Relaxed structures from a DFT study of Si on Al's site in a stack of amorphous Al2O3 between TiN(001) electrodes

They can include metastable forms and reference structures, such as a clean host or a free molecule. Learned potentials proposed many of the starting structures, and made any amorphous part.

A periodic cell (Al67N65O102SiTi65), relaxed in r2SCAN:
300
Lattice="10.79 0 0 0 10.79 0 0.0712 -0.8978 25.9764" pbc="T T T"
N 6.679 0.22 0.045
N 8.299 2.71 0.03
Ti 10.283 3.107 0.023
Ti 1.211 5.693 0.037
N 0.838 7.699 0.018
N 9.125 9.343 0.036
Ti 8.7 0.616 0.069
Ti 2.072 1.435 0.088
Ti 5.507 6.492 0.064
N 7.485 6.903 0.079
Ti 9.514 7.313 0.054
Ti 2.902 8.155 0.096
Ti 7.125 8.975 0.133
Ti 0.354 9.697 0.121
Ti 4.641 10.628 0.094
Ti 1.664 3.552 2.046
N 3.746 3.969 2.046
Ti 3.337 6.038 2.011
Ti 6.657 0.244 2.148
N 8.732 0.644 2.148
Ti 0.01 1.072 2.108
N 2.082 1.478 2.106
Ti 4.152 1.899 2.058
N 6.235 2.309 2.083
Ti 8.314 2.722 2.135
N 10.382 3.137 2.088
Ti 5.825 4.384 2.099
N 7.893 4.792 2.11
Ti 9.962 5.197 2.089
N 1.257 5.624 2.074
N 5.412 6.458 2.111
N 9.558 7.279 2.143
Ti 0.856 7.689 2.123
N 2.915 8.115 2.124
Ti 4.989 8.539 2.092
N 7.068 8.949 2.131
Ti 2.501 10.189 2.085
N 4.578 10.614 2.114
Ti 7.477 6.862 2.152
Ti 9.15 9.349 2.174
N 0.431 9.77 2.155
N 6.658 0.233 4.247
N 10.8 1.063 4.227
Ti 2.083 1.476 4.189
N 4.164 1.897 4.2
Ti 6.241 2.311 4.228
N 8.315 2.72 4.226
Ti 10.388 3.14 4.207
N 1.671 3.552 4.196
Ti 3.744 3.969 4.194
N 5.822 4.381 4.202
Ti 7.897 4.792 4.234
N 9.974 5.207 4.209
Ti 1.27 5.629 4.21
N 3.332 6.038 4.198
Ti 5.392 6.448 4.204
N 7.487 6.869 4.249
Ti 2.92 8.11 4.21
N 4.996 8.53 4.195
Ti 0.433 9.77 4.241
N 2.502 10.191 4.206
Ti 4.566 10.613 4.208
Ti 8.739 0.651 4.26
Ti 9.567 7.274 4.266
N 0.84 7.694 4.258
Ti 7.071 8.945 4.259
N 9.142 9.36 4.28
N 4.571 -0.185 6.295
Ti 6.655 0.216 6.345
N 2.086 1.475 6.295
Ti 4.157 1.905 6.329
N 6.241 2.303 6.304
Ti 8.318 2.713 6.334
N 10.394 3.143 6.347
Ti 1.682 3.569 6.338
N 3.745 3.963 6.272
Ti 5.798 4.373 6.305
N 7.903 4.798 6.329
Ti 10.005 5.225 6.326
N 1.265 5.626 6.327
N 5.407 6.453 6.313
N 2.92 8.108 6.319
Ti 4.994 8.524 6.306
N 7.067 8.945 6.334
N 0.428 9.768 6.349
Ti 2.493 10.19 6.331
N 8.732 0.646 6.368
Ti 10.806 1.06 6.357
Ti 3.332 6.018 6.379
Ti 7.487 6.889 6.36
N 9.561 7.282 6.372
Ti 0.841 7.682 6.386
Ti 9.143 9.357 6.381
Ti 4.495 -0.245 8.309
Ti 2.021 1.398 8.323
Ti 6.313 2.372 8.322
Ti 3.817 3.949 8.295
Ti 5.42 6.45 8.345
Ti 8.82 0.712 8.408
Ti 10.306 3.18 8.417
N 5.837 4.37 8.445
Ti 7.904 4.751 8.35
N 9.972 5.233 8.43
Ti 1.237 5.655 8.37
Ti 9.572 7.222 8.393
Ti 2.988 8.179 8.359
N 4.992 8.527 8.419
Ti 6.973 8.934 8.352
Ti 0.466 9.775 8.376
N 6.634 0.228 8.546
N 10.808 1.057 8.538
N 4.161 1.88 8.52
N 8.322 2.727 8.511
N 1.669 3.565 8.517
N 2.484 10.191 8.474
N 3.384 6.025 8.62
N 7.478 6.875 8.613
N 9.142 9.339 8.62
N 0.854 7.69 8.739
Al 6.635 0.241 10.423
Al 4.161 1.951 10.429
Al 1.638 3.428 10.415
O 4.599 -0.141 10.514
O 2.206 1.588 10.483
O 6.093 2.184 10.488
O 3.556 3.844 10.465
Al 3.64 5.733 10.501
Al 7.348 6.829 10.524
O 7.101 8.994 10.544
O 8.548 0.342 10.613
O 10.628 3.589 10.555
O 7.867 4.979 10.644
O 5.454 6.39 10.641
O 2.952 8.337 10.607
Al 9.087 9.301 10.585
Al 1.155 7.824 10.688
O 0.279 9.524 10.693
O 1.653 5.921 10.755
O 9.216 7.421 10.873
Al 1.198 0.222 11.134
Al 6.848 3.604 11.294
Si 3.781 9.499 11.4
Al 9.368 4.357 11.463
O 10.734 1.11 12.041
O 8.365 2.884 11.955
Al 8.91 1.182 12.135
O 6.635 0.112 12.23
O 4.355 1.891 12.247
O 1.695 3.458 12.228
O 2.549 10.309 12.197
O 3.624 5.972 12.314
O 7.136 7.156 12.426
O 4.924 8.819 12.407
Al 6.805 9.065 12.37
Al 5.396 6.35 12.522
O 5.983 4.541 12.576
Al 1.872 5.917 12.556
O 1.027 7.558 12.633
O 8.685 9.182 12.579
Al 9.033 7.275 12.79
O 9.707 5.49 12.856
Al 3.117 2.786 12.997
Al 0.605 2.312 13.098
Al 5.536 0.985 13.257
O 2.047 1.608 13.818
O 8.875 0.659 13.871
O 1.469 5.067 14.015
O 6.407 2.174 14.125
O 10.13 2.985 14.129
Al 5.713 3.708 14.096
Al 2.662 -0.122 14.169
O 4.473 -0.021 14.189
O 5.146 7.046 14.244
O 3.914 3.659 14.287
Al 1.291 8.307 14.257
O 2.952 8.819 14.373
Al 4.744 8.866 14.409
Al 8.568 9.7 14.386
Al 10.59 4.72 14.456
O 6.717 9.419 14.47
O 9.239 7.965 14.604
O 0.772 10.003 14.659
Al 9.109 1.779 15.222
O 6.258 4.803 15.371
Al 2.634 4.086 15.494
O 0.85 7.185 15.537
O 9.405 5.456 15.554
Al 4.922 6.01 15.605
O 3.2 5.689 15.924
O 2.63 0.51 15.987
O 0.929 3.951 16.021
O 8.333 -0.207 16.138
Al 9.929 7.14 16.131
Al 0.916 0.098 16.165
Al 7.921 4.746 16.189
O 8.105 2.91 16.267
O 4.891 9.087 16.297
Al 6.429 10.089 16.265
O 10.528 1.447 16.353
O 5.798 1.019 16.645
Al 4.007 1.329 16.757
O 3.473 3.06 16.868
Al 1.809 6.268 16.927
O 5.164 6.562 17.23
O 9.857 8.605 17.25
Al 0.344 2.893 17.266
Al 6.816 2.264 17.417
O 7.741 5.767 17.549
O 2.432 7.834 17.629
Al 4.188 8.034 17.554
O 1.036 -0.587 17.805
O 0.178 6.547 17.753
Al 8.747 9.861 17.785
O 7.02 9.424 17.878
O 6.022 3.68 18.098
Al 0.721 8.403 18.12
Al 6.186 5.478 18.209
O 1.926 4.964 18.259
O 3.818 0.723 18.385
O 1.52 2.206 18.39
O 10.059 3.78 18.367
Al 2.84 3.492 18.591
Al 2.072 0.551 18.673
O 7.909 1.49 18.688
Al 0.213 5.279 19.087
O 4.745 8.1 19.219
Al 8.923 2.835 19.352
Al 6.29 8.889 19.399
O 9.259 9.953 19.522
O 5.461 5.512 19.813
O 0.469 8.32 19.878
O 5.729 1.914 20.033
O 9.635 6.169 20.022
O 3.74 3.321 20.092
Al 5.703 3.688 20.148
O 7.755 3.88 20.123
O 5.749 -0.469 20.199
Al 4.316 0.742 20.204
Al 6.984 0.787 20.194
O 7.535 7.983 20.193
O 2.472 0.239 20.276
Al 9.427 8.009 20.254
O 10.019 1.943 20.416
Al 4.495 6.835 20.533
O 0.911 4.467 20.595
O 2.768 6.726 20.677
Al 9.653 0.245 20.933
Al 8.648 5.112 21.047
Al 1.71 8.033 21.147
Al 0.202 3.055 21.5
O 7.981 0.377 21.573
O 5.357 7.554 21.888
O 0.17 0.034 22.023
Al 2.019 0.375 21.974
O 4 1.115 21.975
O 1.736 2.313 22.037
Al 3.776 3.093 22.031
O 5.572 3.692 21.972
Al 1.639 5.404 21.951
Al 7.273 7.68 21.988
O 9.162 8.188 22.009
O 9.658 4.088 22.06
O 7.484 5.899 22.064
O 2.38 9.317 22.094
O 0.82 6.941 22.23
O 3.231 4.834 22.44
Al 6.607 4.658 23.068
Al 10.349 7.665 23.235
Al 7.408 -0.203 23.284
O 6.837 8.826 23.337
O 0.953 4.404 23.54
Al 5.068 8.157 23.618
Al 4.427 0.882 23.785
O 6.214 0.972 23.825
O 3.569 2.646 23.841
Al 9.789 4.484 23.845
Al 10.729 0.127 23.886
O 1.992 0.359 23.854
O 10.684 2.018 23.919
Al 1.631 2.64 23.913
Al 3.731 5.629 23.919
O 5.484 5.69 23.941
O 3.307 7.394 23.856
Al 2.463 9.197 23.902
O 4.295 9.78 23.899
O 8.972 -0.227 24.013
O 7.976 4.035 23.985
O 9.656 6.284 24.007
O 0.513 8.98 24
N 3.385 5.165 25.712
N 4.239 0.973 25.831
N 10.026 4.29 25.828
N 5.142 7.708 25.792
N 0.074 0.143 25.93
N 1.734 2.652 25.858
N 5.891 3.485 25.928
N 2.545 9.272 25.894
Ti 6.38 1.404 25.961
Ti 3.902 3.057 25.957
Ti 7.895 3.872 25.97

A periodic cell (Al67N65O102SiTi65), relaxed in r2SCAN:
300
Lattice="10.79 0 0 0 10.79 0 0.0712 -0.8978 25.9764" pbc="T T T"
N 6.676 0.224 0.046
N 8.295 2.715 0.029
Ti 10.279 3.111 0.025
Ti 1.208 5.697 0.038
N 0.835 7.703 0.017
N 9.122 9.348 0.034
Ti 8.697 0.62 0.069
Ti 2.07 1.439 0.09
Ti 5.502 6.494 0.066
N 7.48 6.907 0.08
Ti 9.51 7.318 0.053
Ti 2.898 8.159 0.096
Ti 7.121 8.98 0.133
Ti 0.351 9.701 0.121
Ti 4.637 10.632 0.096
Ti 1.66 3.557 2.05
Ti 3.332 6.043 2.013
Ti 6.652 0.25 2.148
N 8.727 0.649 2.148
Ti 0.005 1.078 2.111
N 2.078 1.483 2.109
Ti 4.148 1.904 2.065
N 6.23 2.314 2.088
Ti 8.309 2.726 2.135
N 10.377 3.141 2.087
N 3.74 3.974 2.052
Ti 5.817 4.388 2.101
N 7.887 4.796 2.111
Ti 9.957 5.201 2.088
N 1.252 5.628 2.075
N 5.406 6.462 2.114
N 9.552 7.283 2.14
Ti 0.851 7.693 2.122
N 2.91 8.12 2.123
Ti 4.984 8.543 2.095
N 7.062 8.954 2.131
Ti 2.497 10.193 2.084
N 4.573 10.619 2.116
Ti 7.471 6.866 2.151
Ti 9.144 9.354 2.171
N 0.426 9.775 2.153
N 6.65 0.239 4.248
N 10.794 1.068 4.224
Ti 2.078 1.482 4.195
N 4.156 1.904 4.209
Ti 6.233 2.318 4.234
N 8.308 2.725 4.227
Ti 10.381 3.146 4.203
N 1.666 3.558 4.203
Ti 3.738 3.974 4.199
N 5.812 4.385 4.211
Ti 7.885 4.795 4.235
N 9.967 5.21 4.206
Ti 1.264 5.633 4.21
N 3.323 6.042 4.205
Ti 5.383 6.45 4.207
N 7.478 6.873 4.247
Ti 2.911 8.115 4.209
N 4.988 8.535 4.194
Ti 0.427 9.775 4.238
N 2.496 10.197 4.206
Ti 4.559 10.621 4.208
Ti 8.731 0.657 4.26
Ti 9.559 7.278 4.261
N 0.833 7.698 4.252
Ti 7.066 8.95 4.257
N 9.135 9.365 4.275
N 4.564 -0.177 6.297
Ti 6.646 0.218 6.349
Ti 10.797 1.071 6.347
N 2.078 1.483 6.298
Ti 4.148 1.914 6.341
N 6.23 2.309 6.308
Ti 8.308 2.72 6.337
N 10.387 3.147 6.346
Ti 1.678 3.576 6.348
N 3.736 3.969 6.318
Ti 5.784 4.378 6.318
N 7.891 4.802 6.329
Ti 9.997 5.223 6.32
N 1.255 5.631 6.327
N 5.394 6.457 6.309
N 2.909 8.116 6.311
Ti 4.986 8.531 6.3
N 7.057 8.948 6.332
N 0.418 9.775 6.344
Ti 2.487 10.198 6.333
N 8.723 0.652 6.365
Ti 3.318 6.022 6.39
Ti 7.474 6.891 6.355
N 9.55 7.285 6.353
Ti 0.832 7.687 6.378
Ti 9.132 9.364 6.374
Ti 4.489 -0.247 8.311
Ti 2.01 1.394 8.325
Ti 6.297 2.385 8.321
Ti 7.897 4.755 8.349
Ti 5.406 6.441 8.329
Ti 2.949 8.204 8.344
Ti 6.974 8.934 8.348
Ti 8.813 0.716 8.399
Ti 10.299 3.185 8.422
Ti 3.806 3.983 8.382
N 9.961 5.239 8.422
Ti 1.222 5.661 8.368
Ti 9.554 7.228 8.353
N 4.986 8.529 8.401
Ti 0.459 9.78 8.37
N 10.796 1.064 8.516
N 4.158 1.876 8.518
N 8.313 2.729 8.514
N 1.657 3.569 8.519
N 5.828 4.379 8.474
N 2.474 10.193 8.489
N 6.63 0.223 8.559
N 3.358 6.063 8.642
N 7.473 6.872 8.618
N 9.135 9.343 8.613
N 0.814 7.697 8.711
Al 6.617 0.34 10.425
Al 4.13 1.95 10.427
Al 1.648 3.403 10.42
O 4.626 -0.184 10.504
O 2.174 1.542 10.488
O 6.095 2.185 10.493
O 10.622 3.587 10.529
O 3.511 3.709 10.523
Al 3.514 6.33 10.517
Al 7.227 6.848 10.51
O 7.204 8.831 10.549
O 8.526 0.343 10.618
O 7.863 5.017 10.65
O 3.105 8.197 10.591
Al 9.101 9.326 10.579
O 5.417 6.49 10.666
Al 0.688 7.704 10.713
O 0.267 9.559 10.667
O 1.558 6.007 10.774
O 9.588 7.468 10.919
Al 1.217 0.188 11.166
Al 6.841 3.623 11.277
Si 3.831 9.436 11.383
Al 9.371 4.354 11.453
O 8.359 2.891 11.936
O 10.735 1.091 12.048
Al 8.922 1.193 12.134
O 6.633 0.065 12.208
O 4.359 1.827 12.239
O 1.634 3.478 12.241
O 2.577 10.222 12.16
O 3.577 6.053 12.314
O 7.219 7.112 12.412
O 4.973 8.784 12.418
Al 6.85 9.027 12.364
Al 5.382 6.327 12.535
O 5.961 4.539 12.56
Al 1.828 5.924 12.569
O 8.716 9.167 12.579
O 0.932 7.552 12.695
Al 9.126 7.267 12.81
Al 3.13 2.818 12.891
O 9.739 5.458 12.856
Al 0.614 2.282 13.114
Al 5.543 0.952 13.246
O 2.092 1.583 13.746
O 8.868 0.649 13.862
O 1.481 5.072 14.042
Al 2.69 -0.133 14.149
O 6.407 2.157 14.099
O 10.134 2.949 14.144
Al 5.704 3.687 14.079
O 4.498 -0.06 14.188
O 3.903 3.665 14.23
O 5.175 7.022 14.249
Al 1.291 8.306 14.283
O 2.961 8.8 14.37
Al 4.758 8.844 14.409
Al 8.59 9.69 14.382
Al 10.601 4.681 14.468
O 6.75 9.406 14.486
O 9.266 7.962 14.619
O 0.783 10.008 14.656
Al 9.104 1.727 15.249
Al 2.63 4.09 15.449
O 6.26 4.771 15.362
O 9.417 5.443 15.552
Al 4.936 5.985 15.611
O 0.867 7.19 15.57
O 3.214 5.677 15.927
O 2.648 0.516 15.963
O 0.935 3.93 16.016
O 8.363 -0.175 16.139
Al 9.941 7.126 16.148
Al 0.942 0.097 16.162
Al 7.929 4.727 16.177
O 8.109 2.893 16.27
O 4.905 9.072 16.296
Al 6.438 10.085 16.257
O 10.545 1.432 16.365
O 5.807 1.015 16.639
Al 4.016 1.333 16.747
O 3.483 3.061 16.842
Al 1.824 6.257 16.937
O 5.18 6.549 17.23
Al 0.353 2.883 17.27
O 9.864 8.601 17.261
Al 6.82 2.259 17.423
O 7.751 5.75 17.537
O 2.449 7.82 17.643
Al 4.202 8.021 17.553
O 1.064 -0.598 17.798
O 0.187 6.539 17.766
Al 8.766 9.872 17.785
O 7.04 9.425 17.865
O 6.023 3.672 18.103
Al 0.736 8.395 18.121
Al 6.202 5.469 18.214
O 1.932 4.951 18.261
O 3.828 0.73 18.38
O 1.536 2.2 18.386
O 10.069 3.773 18.369
Al 2.859 3.485 18.573
Al 2.085 0.546 18.675
O 7.914 1.49 18.694
Al 0.221 5.27 19.094
O 4.764 8.097 19.215
Al 8.929 2.837 19.357
Al 6.306 8.891 19.388
O 9.27 9.962 19.523
O 5.471 5.513 19.815
O 0.477 8.322 19.88
O 5.736 1.915 20.044
O 9.64 6.168 20.026
O 3.746 3.32 20.086
O 7.759 3.884 20.122
O 5.759 -0.469 20.189
Al 4.324 0.743 20.205
Al 6.992 0.788 20.199
Al 5.703 3.688 20.152
O 7.545 7.986 20.19
O 2.485 0.236 20.277
Al 9.437 8.008 20.254
O 10.022 1.946 20.425
Al 4.504 6.838 20.532
O 0.91 4.466 20.604
O 2.778 6.732 20.675
Al 9.658 0.247 20.938
Al 8.65 5.114 21.051
Al 1.718 8.034 21.149
Al 0.202 3.054 21.515
O 7.985 0.375 21.578
O 5.362 7.56 21.889
O 0.177 0.036 22.024
Al 2.027 0.377 21.975
O 4.004 1.115 21.977
O 1.744 2.315 22.038
Al 3.774 3.095 22.031
O 5.57 3.697 21.975
Al 1.636 5.402 21.959
Al 7.278 7.685 21.988
O 9.167 8.191 22.009
O 9.655 4.089 22.066
O 7.485 5.904 22.065
O 2.384 9.319 22.096
O 0.825 6.944 22.231
O 3.23 4.836 22.442
Al 6.605 4.664 23.069
Al 10.352 7.668 23.235
Al 7.408 -0.2 23.289
O 6.84 8.828 23.34
O 0.951 4.404 23.54
Al 5.069 8.158 23.62
Al 4.428 0.885 23.788
O 6.214 0.976 23.828
O 3.571 2.648 23.844
Al 9.785 4.488 23.849
Al 10.731 0.13 23.886
O 1.995 0.363 23.856
O 10.686 2.021 23.914
Al 1.633 2.64 23.916
Al 3.73 5.632 23.921
O 5.482 5.697 23.942
O 3.307 7.397 23.856
Al 2.465 9.2 23.904
O 4.297 9.783 23.902
O 8.974 -0.223 24.014
O 7.972 4.039 23.987
O 9.656 6.287 24.006
O 0.514 8.984 24
N 3.382 5.168 25.713
N 4.236 0.977 25.835
N 10.023 4.294 25.829
N 5.139 7.713 25.793
N 0.073 0.148 25.931
N 1.731 2.655 25.859
N 5.886 3.489 25.93
N 2.543 9.276 25.895
Ti 6.376 1.409 25.964
Ti 3.899 3.06 25.963
Ti 7.889 3.875 25.971

A periodic cell (Al67N65O102SiTi65), relaxed in r2SCAN:
300
Lattice="10.79 0 0 0 10.79 0 0.0712 -0.8978 25.9764" pbc="T T T"
N 6.677 0.221 0.047
N 8.296 2.713 0.029
Ti 10.279 3.108 0.024
Ti 1.21 5.695 0.038
N 0.836 7.701 0.019
N 9.123 9.345 0.037
Ti 8.698 0.617 0.07
Ti 2.071 1.438 0.09
Ti 5.503 6.495 0.066
N 7.482 6.905 0.081
Ti 9.512 7.317 0.055
Ti 2.9 8.157 0.099
Ti 7.122 8.977 0.136
Ti 0.352 9.699 0.123
Ti 4.639 10.629 0.097
Ti 1.661 3.555 2.047
N 3.743 3.971 2.047
Ti 3.334 6.041 2.012
Ti 6.653 0.246 2.149
N 8.729 0.646 2.15
Ti 0.006 1.075 2.11
N 2.079 1.48 2.107
Ti 4.15 1.9 2.06
N 6.232 2.311 2.086
Ti 8.31 2.723 2.135
N 10.378 3.139 2.087
Ti 5.821 4.386 2.099
N 7.889 4.794 2.11
Ti 9.958 5.199 2.089
N 1.253 5.626 2.074
N 5.409 6.46 2.114
N 9.554 7.281 2.143
Ti 0.852 7.691 2.124
N 2.912 8.117 2.126
Ti 4.987 8.541 2.095
N 7.064 8.951 2.134
Ti 2.499 10.19 2.088
N 4.575 10.616 2.119
Ti 7.473 6.864 2.153
Ti 9.146 9.351 2.175
N 0.428 9.772 2.155
N 10.796 1.064 4.226
Ti 2.08 1.478 4.192
N 4.16 1.898 4.203
Ti 6.236 2.313 4.231
N 8.311 2.721 4.226
Ti 10.382 3.141 4.204
N 1.667 3.554 4.196
Ti 3.74 3.97 4.195
N 5.817 4.383 4.203
Ti 7.89 4.793 4.234
N 9.969 5.208 4.206
Ti 1.265 5.631 4.208
N 3.326 6.04 4.2
Ti 5.386 6.451 4.207
Ti 2.915 8.112 4.211
N 4.99 8.532 4.2
Ti 0.429 9.772 4.241
N 2.499 10.192 4.208
Ti 4.563 10.614 4.212
N 6.653 0.235 4.251
Ti 8.733 0.653 4.262
N 7.481 6.871 4.25
Ti 9.563 7.276 4.265
N 0.836 7.696 4.256
Ti 7.066 8.946 4.263
N 9.137 9.361 4.28
N 4.566 -0.184 6.304
N 2.081 1.477 6.294
Ti 4.151 1.906 6.333
N 6.235 2.304 6.305
Ti 8.312 2.715 6.337
N 10.388 3.144 6.344
Ti 1.677 3.567 6.335
N 3.738 3.965 6.274
Ti 5.79 4.375 6.306
N 7.896 4.799 6.328
Ti 9.999 5.224 6.321
N 1.258 5.627 6.324
N 5.398 6.454 6.307
N 2.912 8.11 6.33
Ti 4.984 8.526 6.314
N 7.061 8.944 6.339
N 0.423 9.771 6.348
Ti 2.491 10.192 6.332
Ti 6.648 0.212 6.354
N 8.726 0.647 6.368
Ti 10.802 1.065 6.351
Ti 3.322 6.02 6.379
Ti 7.481 6.889 6.359
N 9.556 7.283 6.365
Ti 0.838 7.687 6.383
Ti 9.139 9.358 6.38
Ti 4.489 -0.255 8.324
Ti 2.013 1.407 8.32
Ti 6.303 2.382 8.316
Ti 3.807 3.958 8.3
Ti 7.902 4.749 8.346
Ti 5.397 6.446 8.329
Ti 8.818 0.712 8.403
Ti 10.3 3.18 8.417
N 5.83 4.373 8.45
N 9.966 5.233 8.425
Ti 1.226 5.655 8.363
Ti 9.573 7.224 8.377
Ti 2.963 8.179 8.388
N 4.986 8.522 8.432
Ti 6.976 8.929 8.358
Ti 0.469 9.78 8.378
N 10.804 1.063 8.522
N 4.16 1.884 8.526
N 8.315 2.726 8.515
N 1.661 3.569 8.517
N 2.478 10.197 8.475
N 6.631 0.223 8.566
N 3.364 6.028 8.622
N 7.476 6.863 8.616
N 9.145 9.34 8.616
N 0.836 7.69 8.708
Al 6.621 0.35 10.424
Al 4.13 1.97 10.428
Al 1.625 3.45 10.424
O 4.585 -0.174 10.513
O 2.207 1.597 10.481
O 6.088 2.198 10.501
O 10.616 3.58 10.543
O 3.536 3.86 10.472
Al 3.579 5.773 10.511
Al 7.205 6.821 10.498
O 7.204 8.808 10.532
O 8.527 0.335 10.627
O 2.897 8.294 10.615
Al 9.134 9.306 10.583
O 7.869 5.011 10.65
O 5.408 6.386 10.652
Al 0.901 7.77 10.714
O 0.297 9.595 10.656
O 1.605 5.894 10.776
O 9.655 7.489 10.931
Al 1.233 0.231 11.155
Al 6.852 3.624 11.296
Si 3.765 9.444 11.386
Al 9.375 4.366 11.459
O 8.368 2.892 11.942
O 10.752 1.114 12.047
Al 8.944 1.2 12.127
O 6.601 0.05 12.195
O 4.345 1.882 12.24
O 1.681 3.442 12.239
O 2.565 10.291 12.209
O 3.603 5.974 12.331
Al 6.829 9.017 12.324
O 7.201 7.11 12.393
O 4.938 8.759 12.384
Al 5.378 6.343 12.535
O 5.973 4.539 12.577
Al 1.855 5.924 12.579
O 8.692 9.167 12.567
O 1.003 7.547 12.69
Al 9.138 7.276 12.774
O 9.738 5.466 12.862
Al 3.116 2.784 12.998
Al 0.61 2.299 13.13
Al 5.533 0.959 13.229
O 2.061 1.595 13.826
O 8.874 0.645 13.851
O 1.48 5.045 14.034
O 6.412 2.151 14.088
Al 5.717 3.687 14.093
Al 2.681 -0.138 14.167
O 4.491 -0.05 14.175
O 10.126 2.957 14.152
O 3.918 3.651 14.29
O 5.176 7.031 14.251
Al 1.306 8.302 14.285
O 2.972 8.8 14.383
Al 4.764 8.852 14.408
Al 8.574 9.688 14.361
Al 10.595 4.69 14.473
O 6.738 9.412 14.493
O 9.276 7.972 14.6
O 0.797 10.002 14.669
Al 9.091 1.71 15.258
O 6.263 4.777 15.373
Al 2.629 4.092 15.487
O 9.413 5.455 15.557
Al 4.933 5.99 15.61
O 0.867 7.179 15.56
O 3.209 5.687 15.931
O 2.657 0.503 15.989
O 0.928 3.943 16.034
O 8.356 -0.148 16.135
Al 9.941 7.139 16.135
Al 0.944 0.098 16.172
Al 7.932 4.732 16.188
O 8.106 2.896 16.274
O 4.902 9.085 16.3
Al 6.432 10.098 16.258
O 10.545 1.433 16.368
O 5.801 1.026 16.642
Al 4.013 1.341 16.766
O 3.472 3.066 16.87
Al 1.818 6.266 16.941
O 5.176 6.556 17.229
O 9.866 8.617 17.244
Al 0.345 2.884 17.275
Al 6.819 2.265 17.428
O 7.747 5.751 17.549
O 2.443 7.831 17.64
Al 4.198 8.029 17.551
O 1.057 -0.59 17.811
O 0.181 6.552 17.767
Al 8.767 9.886 17.779
O 7.044 9.433 17.86
O 6.018 3.675 18.109
Al 0.73 8.404 18.125
Al 6.194 5.472 18.214
O 1.929 4.965 18.269
O 3.827 0.738 18.395
O 1.525 2.205 18.399
O 10.062 3.779 18.373
Al 2.844 3.493 18.595
Al 2.082 0.552 18.683
O 7.912 1.494 18.697
Al 0.216 5.278 19.095
O 4.764 8.103 19.212
Al 8.925 2.84 19.361
Al 6.307 8.895 19.383
O 9.268 9.966 19.519
O 5.465 5.516 19.816
O 0.472 8.325 19.883
O 9.638 6.171 20.027
O 5.734 1.917 20.051
O 3.743 3.325 20.097
O 7.755 3.886 20.127
O 5.76 -0.467 20.187
Al 4.324 0.743 20.211
Al 6.99 0.791 20.203
Al 5.701 3.692 20.155
O 7.544 7.989 20.188
O 2.483 0.233 20.283
Al 9.434 8.01 20.255
O 10.019 1.947 20.427
Al 4.502 6.844 20.53
O 0.91 4.466 20.603
O 2.776 6.736 20.673
Al 9.657 0.247 20.938
Al 8.648 5.117 21.052
Al 1.716 8.036 21.15
Al 0.201 3.056 21.515
O 7.985 0.374 21.579
O 5.36 7.563 21.886
O 0.175 0.034 22.025
Al 2.025 0.375 21.979
O 4.003 1.114 21.981
O 1.741 2.314 22.039
Al 3.775 3.097 22.035
O 5.57 3.7 21.979
Al 1.634 5.401 21.961
Al 7.275 7.688 21.986
O 9.165 8.193 22.01
O 9.654 4.091 22.065
O 7.483 5.907 22.066
O 2.383 9.318 22.1
O 0.822 6.943 22.231
O 3.228 4.838 22.444
Al 6.605 4.667 23.071
Al 10.35 7.669 23.235
Al 7.409 -0.202 23.29
O 6.839 8.827 23.34
O 0.949 4.402 23.538
Al 5.069 8.156 23.619
Al 4.428 0.884 23.79
O 6.215 0.974 23.827
O 3.57 2.649 23.845
Al 9.785 4.488 23.849
Al 10.731 0.128 23.888
O 1.994 0.362 23.858
O 10.684 2.019 23.915
Al 1.632 2.639 23.916
Al 3.73 5.633 23.922
O 5.483 5.704 23.942
O 3.306 7.397 23.858
Al 2.465 9.198 23.907
O 4.298 9.781 23.903
O 8.974 -0.226 24.015
O 7.972 4.04 23.987
O 9.656 6.287 24.007
O 0.514 8.983 24.002
N 3.384 5.167 25.713
N 4.237 0.975 25.833
N 10.024 4.293 25.829
N 5.14 7.71 25.798
N 0.073 0.145 25.931
N 1.732 2.653 25.859
N 5.888 3.488 25.928
N 2.543 9.274 25.898
Ti 6.378 1.407 25.963
Ti 3.902 3.06 25.959
Ti 7.89 3.874 25.971
